Relaxed structures: Pm-3m NbIr3(110) on P-6m2 WC(10-10)

3 cells of NbIr3(110) on 8 of WC(10-10), with [1-10] along [0001]; the film is strained by +3.0% and −0.4% in the plane and −0.2% along its normal. The learned potential PET-MAD placed the film on the substrate, for up to three pairs of terminations. DFT then relaxed up to 6 Å on each side of the interface, with the rest of the substrate held and the rest of the film rigid, and the same atoms of each slab alone.

The interface (40 C, 45 Ir, 15 Nb and 40 W atoms), relaxed in r2SCAN+rVV10:
140
Lattice="5.6658 0 0 0 11.6196 0 0 0 38.4" pbc="T T F"
W 2.83 0 6.894
W 5.663 0 6.894
W 2.83 2.905 6.894
W 5.663 2.905 6.894
W 2.83 5.809 6.894
W 5.663 5.809 6.894
W 2.83 8.714 6.894
W 5.663 8.714 6.894
C 1.413 1.452 7.62
C 4.246 1.452 7.62
C 1.413 4.357 7.62
C 4.246 4.357 7.62
C 1.413 7.262 7.62
C 4.246 7.262 7.62
C 1.413 10.167 7.62
C 4.246 10.167 7.62
W 2.831 1.453 9.325
W 5.664 1.453 9.325
W 2.831 4.357 9.325
W 5.664 4.357 9.325
W 2.831 7.262 9.325
W 5.664 7.262 9.325
W 2.831 10.167 9.325
W 5.664 10.167 9.325
C 1.411 0 10.181
C 4.244 0 10.181
C 1.411 2.905 10.181
C 4.244 2.905 10.181
C 1.411 5.81 10.181
C 4.244 5.81 10.181
C 1.411 8.715 10.181
C 4.244 8.715 10.181
W 0 0 11.855
W 2.833 0 11.855
W 0 2.905 11.855
W 2.833 2.905 11.855
W 0 5.81 11.855
W 2.833 5.81 11.855
W 0 8.715 11.855
W 2.833 8.715 11.855
C 1.416 1.453 12.693
C 4.249 1.453 12.693
C 1.416 4.357 12.693
C 4.249 4.357 12.693
C 1.416 7.262 12.693
C 4.249 7.262 12.693
C 1.416 10.167 12.693
C 4.249 10.167 12.693
W 0 1.454 14.365
W 2.833 1.454 14.369
W 0 4.371 14.368
W 2.833 4.372 14.37
W 0 7.262 14.374
W 2.833 7.262 14.379
W 0 10.153 14.367
W 2.833 10.152 14.369
C 1.417 2.924 15.202
C 4.249 2.924 15.202
C 1.418 5.821 15.206
C 4.248 5.821 15.206
C 1.418 8.703 15.208
C 4.248 8.703 15.208
C 1.417 11.603 15.198
C 4.249 11.603 15.198
W 0 2.925 16.864
W 2.833 2.913 16.878
W 0.001 5.833 16.893
W 2.834 5.825 16.908
W 0.001 8.692 16.896
W 2.834 8.7 16.909
W 0 11.602 16.856
W 2.833 11.614 16.87
C 1.409 1.45 17.442
C 4.257 1.45 17.442
C 1.421 4.386 17.605
C 4.247 4.386 17.605
C 1.421 10.146 17.589
C 4.247 10.146 17.589
C 1.423 7.261 17.82
C 4.245 7.261 17.82
Ir 1.357 5.482 19.342
Ir 4.313 5.482 19.342
Ir 1.359 9.11 19.347
Ir 4.311 9.11 19.347
Ir 1.445 1.497 19.38
Ir 4.234 1.497 19.379
Nb 2.836 3.444 20.568
Ir 0.003 11.173 20.642
Nb 2.836 11.158 20.569
Ir 0.003 3.427 20.652
Nb 2.836 7.297 20.659
Ir 0.003 7.298 20.792
Ir 1.426 5.347 22.042
Ir 4.247 5.346 22.041
Ir 1.427 9.253 22.043
Ir 4.246 9.253 22.043
Ir 1.401 1.488 22.085
Ir 4.271 1.488 22.085
Nb 0.004 3.428 23.347
Nb 0.004 11.17 23.345
Ir 2.836 3.419 23.382
Nb 0.004 7.299 23.385
Ir 2.837 7.301 23.392
Ir 2.836 11.18 23.382
Ir 1.42 1.49 24.768
Ir 4.253 1.49 24.767
Ir 1.42 5.363 24.768
Ir 4.253 5.363 24.767
Ir 1.42 9.236 24.768
Ir 4.253 9.237 24.767
Ir 0.004 3.428 26.139
Nb 2.837 3.426 26.139
Ir 0.004 7.301 26.139
Nb 2.837 7.299 26.139
Ir 0.004 11.174 26.139
Nb 2.837 11.173 26.139
Ir 1.421 1.488 27.513
Ir 4.254 1.488 27.513
Ir 1.421 5.361 27.513
Ir 4.254 5.362 27.513
Ir 1.421 9.235 27.513
Ir 4.254 9.235 27.513
Nb 0.003 3.425 28.881
Ir 2.838 3.426 28.886
Nb 0.003 7.299 28.881
Ir 2.838 7.3 28.886
Nb 0.003 11.172 28.881
Ir 2.838 11.173 28.886
Ir 1.446 1.487 30.324
Ir 4.228 1.487 30.328
Ir 1.446 5.36 30.324
Ir 4.228 5.361 30.328
Ir 1.446 9.233 30.324
Ir 4.228 9.234 30.328
Ir 0.007 3.425 31.459
Nb 2.837 3.424 31.459
Ir 0.007 7.298 31.459
Nb 2.837 7.298 31.459
Ir 0.007 11.171 31.459
Nb 2.837 11.171 31.459

The strained slab of Pm-3m NbIr3(110) alone (45 Ir and 15 Nb atoms), relaxed in r2SCAN+rVV10:
60
Lattice="5.6658 0 0 0 11.6196 0 0 0 25.6" pbc="T T F"
Ir 1.467 1.502 6.79
Ir 4.228 1.502 6.789
Ir 1.467 5.376 6.79
Ir 4.228 5.375 6.789
Ir 1.467 9.248 6.79
Ir 4.228 9.249 6.789
Nb 2.847 3.439 7.954
Nb 2.848 7.312 7.954
Nb 2.847 11.185 7.954
Ir 0.015 3.439 8.052
Ir 0.014 7.312 8.052
Ir 0.014 11.185 8.052
Ir 1.417 1.502 9.426
Ir 4.279 1.502 9.425
Ir 1.417 5.375 9.426
Ir 4.279 5.375 9.425
Ir 1.416 9.248 9.426
Ir 4.279 9.248 9.425
Nb 0.014 3.439 10.747
Nb 0.014 7.312 10.747
Nb 0.015 11.185 10.747
Ir 2.847 3.439 10.772
Ir 2.848 7.312 10.772
Ir 2.847 11.185 10.772
Ir 1.431 1.502 12.127
Ir 4.264 1.502 12.125
Ir 1.431 5.375 12.127
Ir 4.264 5.375 12.125
Ir 1.431 9.248 12.127
Ir 4.264 9.249 12.125
Ir 0.015 3.44 13.497
Nb 2.848 3.438 13.497
Ir 0.015 7.313 13.497
Nb 2.848 7.311 13.497
Ir 0.015 11.186 13.497
Nb 2.848 11.185 13.497
Ir 1.432 1.5 14.871
Ir 4.264 1.5 14.871
Ir 1.432 5.373 14.871
Ir 4.264 5.374 14.871
Ir 1.432 9.247 14.871
Ir 4.264 9.247 14.871
Nb 0.013 3.437 16.239
Ir 2.849 3.439 16.244
Nb 0.013 7.311 16.239
Ir 2.849 7.312 16.244
Nb 0.013 11.184 16.239
Ir 2.849 11.185 16.244
Ir 1.456 1.499 17.682
Ir 4.239 1.5 17.686
Ir 1.456 5.372 17.682
Ir 4.239 5.373 17.686
Ir 1.456 9.245 17.682
Ir 4.239 9.246 17.686
Ir 0.017 3.437 18.817
Nb 2.848 3.437 18.817
Ir 0.017 7.31 18.817
Nb 2.848 7.31 18.817
Ir 0.017 11.183 18.817
Nb 2.848 11.183 18.817

The interface (40 C, 45 Ir, 15 Nb and 40 W atoms), relaxed in r2SCAN+rVV10:
140
Lattice="5.6658 0 0 0 11.6196 0 0 0 38.4" pbc="T T F"
W 2.83 0 6.834
W 5.663 0 6.834
W 2.83 2.905 6.834
W 5.663 2.905 6.834
W 2.83 5.809 6.834
W 5.663 5.809 6.834
W 2.83 8.714 6.834
W 5.663 8.714 6.834
C 1.413 1.452 7.56
C 4.246 1.452 7.56
C 1.413 4.357 7.56
C 4.246 4.357 7.56
C 1.413 7.262 7.56
C 4.246 7.262 7.56
C 1.413 10.167 7.56
C 4.246 10.167 7.56
W 2.831 1.453 9.265
W 5.664 1.453 9.265
W 2.831 4.357 9.265
W 5.664 4.357 9.265
W 2.831 7.262 9.265
W 5.664 7.262 9.265
W 2.831 10.167 9.265
W 5.664 10.167 9.265
C 1.411 0 10.121
C 4.244 0 10.121
C 1.411 2.905 10.121
C 4.244 2.905 10.121
C 1.411 5.81 10.121
C 4.244 5.81 10.121
C 1.411 8.715 10.121
C 4.244 8.715 10.121
W 0 0 11.795
W 2.833 0 11.795
W 0 2.905 11.795
W 2.833 2.905 11.795
W 0 5.81 11.795
W 2.833 5.81 11.795
W 0 8.715 11.795
W 2.833 8.715 11.795
C 1.416 1.453 12.634
C 4.249 1.453 12.634
C 1.416 4.357 12.634
C 4.249 4.357 12.634
C 1.416 7.262 12.634
C 4.249 7.262 12.634
C 1.416 10.167 12.634
C 4.249 10.167 12.634
W 2.834 1.445 14.31
W 5.665 1.445 14.31
W 2.834 4.358 14.322
W 5.664 4.358 14.322
W 2.834 7.27 14.31
W 5.665 7.27 14.31
W -0.001 10.168 14.306
W 2.833 10.168 14.306
C 1.417 8.721 15.134
C 4.249 8.726 15.134
C 1.417 11.614 15.134
C 4.249 11.61 15.134
C 1.417 2.893 15.158
C 4.25 2.891 15.155
C 1.417 5.823 15.158
C 4.25 5.825 15.155
W 0.002 2.886 16.836
W 2.831 2.886 16.836
W 0.002 5.831 16.837
W 2.831 5.831 16.836
W 0.008 8.74 16.819
W 2.825 8.74 16.819
W 0.007 11.596 16.819
W 2.826 11.596 16.819
C 1.417 4.358 17.413
C 4.249 4.358 17.452
C 1.417 1.405 17.557
C 4.25 1.4 17.558
C 1.417 7.312 17.559
C 4.25 7.317 17.561
C 1.416 10.169 17.759
C 4.249 10.169 17.765
Ir 1.417 0.269 19.257
Ir 1.417 8.455 19.256
Nb 4.249 0.309 19.378
Ir 1.412 4.367 19.353
Nb 4.249 8.417 19.378
Nb 4.249 4.364 19.494
Ir 0.031 2.403 20.661
Ir 2.802 2.403 20.661
Ir 0.031 6.325 20.663
Ir 2.802 6.325 20.663
Ir 0.029 10.173 20.847
Ir 2.804 10.173 20.847
Nb 1.416 0.51 22.058
Ir 4.25 0.515 22.108
Nb 1.418 4.363 22.138
Ir 4.249 4.364 22.137
Nb 1.416 8.217 22.06
Ir 4.25 8.213 22.108
Ir 0.005 2.436 23.442
Ir 2.828 2.435 23.442
Ir 0.006 6.292 23.442
Ir 2.828 6.292 23.442
Ir 2.839 10.174 23.484
Ir 5.66 10.174 23.484
Ir 1.417 0.491 24.828
Nb 4.25 0.49 24.828
Ir 1.417 4.364 24.828
Nb 4.25 4.363 24.828
Ir 1.417 8.238 24.828
Nb 4.25 8.236 24.828
Ir 0 2.426 26.2
Ir 2.833 2.427 26.198
Ir 0 6.3 26.2
Ir 2.833 6.3 26.198
Ir 0 10.173 26.2
Ir 2.833 10.173 26.198
Nb 1.416 0.492 27.593
Ir 4.25 0.491 27.556
Nb 1.416 4.365 27.593
Ir 4.25 4.364 27.556
Nb 1.416 8.238 27.593
Ir 4.25 8.237 27.556
Ir 2.835 2.424 28.919
Ir 5.665 2.427 28.92
Ir 2.835 6.297 28.919
Ir 5.665 6.3 28.92
Ir 2.835 10.171 28.919
Ir 5.665 10.173 28.92
Ir 1.419 0.49 30.279
Ir 1.419 4.364 30.279
Ir 1.419 8.237 30.279
Nb 4.252 0.493 30.395
Nb 4.252 4.366 30.395
Nb 4.252 8.239 30.395
Ir 2.861 2.427 31.541
Ir 5.648 2.425 31.544
Ir 2.861 6.3 31.541
Ir 5.648 6.298 31.544
Ir 2.861 10.174 31.541
Ir 5.648 10.172 31.544

The strained slab of Pm-3m NbIr3(110) alone (45 Ir and 15 Nb atoms), relaxed in r2SCAN+rVV10:
60
Lattice="5.6658 0 0 0 11.6196 0 0 0 25.6" pbc="T T F"
Ir 1.412 0.499 6.777
Nb 4.246 0.499 6.803
Ir 1.412 4.372 6.777
Nb 4.246 4.373 6.803
Ir 1.412 8.245 6.777
Nb 4.246 8.246 6.803
Ir 2.835 2.436 7.904
Ir 5.657 2.436 7.905
Ir 2.835 6.309 7.904
Ir 5.657 6.309 7.905
Ir 2.835 10.182 7.904
Ir 5.657 10.182 7.904
Ir 4.246 0.499 9.34
Ir 4.246 4.373 9.34
Ir 4.246 8.246 9.34
Nb 1.413 0.5 9.377
Nb 1.414 4.373 9.377
Nb 1.413 8.246 9.377
Ir 0.001 2.436 10.723
Ir 2.826 2.436 10.722
Ir 0.001 6.309 10.723
Ir 2.826 6.309 10.722
Ir 0.001 10.183 10.723
Ir 2.826 10.182 10.722
Ir 1.414 0.5 12.104
Nb 4.247 0.499 12.104
Ir 1.414 4.374 12.104
Nb 4.247 4.372 12.104
Ir 1.414 8.247 12.104
Nb 4.247 8.246 12.104
Ir 2.83 2.436 13.474
Ir 5.663 2.436 13.476
Ir 2.83 6.309 13.474
Ir 5.663 6.309 13.476
Ir 2.83 10.183 13.474
Ir 5.663 10.182 13.476
Ir 4.247 0.5 14.832
Ir 4.247 4.373 14.832
Ir 4.247 8.246 14.832
Nb 1.413 0.501 14.869
Nb 1.413 4.374 14.869
Nb 1.413 8.247 14.869
Ir 2.832 2.433 16.195
Ir 5.662 2.436 16.196
Ir 2.832 6.307 16.195
Ir 5.662 6.309 16.196
Ir 2.832 10.18 16.195
Ir 5.662 10.183 16.196
Ir 1.416 0.5 17.554
Ir 1.416 4.373 17.554
Ir 1.416 8.246 17.554
Nb 4.249 0.502 17.671
Nb 4.249 4.375 17.671
Nb 4.249 8.249 17.671
Ir 2.858 2.436 18.817
Ir 5.645 2.434 18.82
Ir 2.858 6.31 18.817
Ir 5.645 6.308 18.82
Ir 2.858 10.183 18.817
Ir 5.645 10.181 18.82
